Tetragonal Fe2Pd4CuAg from first principles

Fe2Pd4CuAg was derived from FePd2Cu (P4/mmm; itself a constructed crystal) by making a 1 + 1 superlattice of Cu and Ag (001) planes.

Method
PBEsol: plane-wave DFT (VASP), gave the structure
MACE-MPA-0: machine-learned potential, relaxed for itself
v2-sregTM: meta-GGA DFT (VASP), at the PBEsol geometry

Computing times, on virtual CPUs of a shared Intel Xeon server
Method | k-points | One run
PBEsol (VASP) | 15×15×3 | not given
v2-sregTM (VASP) | 15×15×3 | not given
r2SCAN (Quantum ESPRESSO) | 15×15×3 | 33 min on 16 CPUs
MACE-MPA-0 | n/a | under 1 s on 1 CPU
PBEsol+DMFT (w2dynamics) | 12×12×2 | not given
One run is the wall time to compute the 8-atom cell from scratch, at fixed geometry with those k-points, plus any analysis of its bands, orbitals and charges, which differs between methods. DMFT's k-points and times are for primitive cells, which can have fewer atoms, and one run covers its bands and all the iterations of its loop.

The anisotropy is the energy with the spins across an axis, as a mean over such directions, less that with them along it. Here that axis is the crystal's main axis of symmetry. It is the spin-orbit part alone, with no dipolar or shape energy, for a perfectly ordered crystal at 0 K, from the magnetic force theorem on a finer k-mesh than the one listed (in the first method, 24×24×5). In tests on 17 metals, PBEsol gave the measured sign for 16, but came within a factor of two for only 10. v2-sregTM is a simplified and regularised form of Tao and Mo's meta-GGA. The spins were started parallel, and another order may lie lower.

Structure
data_Fe2Pd4CuAg
_symmetry_space_group_name_H-M 'P4/mmm'
_symmetry_Int_Tables_number 123
_cell_length_a 2.746
_cell_length_b 2.746
_cell_length_c 14.588
_cell_angle_alpha 90
_cell_angle_beta 90
_cell_angle_gamma 90
loop_
_atom_site_label
_atom_site_fract_x
_atom_site_fract_y
_atom_site_fract_z
Fe1 0 0 0.2603
Ag1 0 0 0
Cu1 0 0 0.5
Pd1 0.5 0.5 0.142
Pd2 0.5 0.5 0.3798

Properties
Property | Method and value
Formation energy (eV/atom) | PBEsol gives −0.066, MACE-MPA-0 gives −0.086
Spin moment per atom (μB) | PBEsol gives 0.87, v2-sregTM gives 0.89
Volume per atom (Å³) | PBEsol gives 13.75, MACE-MPA-0 gives 14.63
Magnetocrystalline anisotropy (positive for an easy axis), in meV/atom | PBEsol gives −0.005

It has no band gap in PBEsol, and the states at the Fermi level are mainly Fe d and Pd d. Dynamical mean-field theory (PBEsol+DMFT in w2dynamics; U = 6.6 eV and J = 0.82 eV on Fe d; U = 5.1 eV and J = 0.7 eV on Pd d) describes the paramagnet at 600 K. Such results depend on U and J. The paramagnet is a metal whose carriers scatter strongly off the large moments of Fe, so no mass enhancement is given. It has unscreened d moments of up to 2.8 μB.

Stability
At 0 K, MACE-MPA-0 finds no imaginary vibration in a supercell of 32 atoms.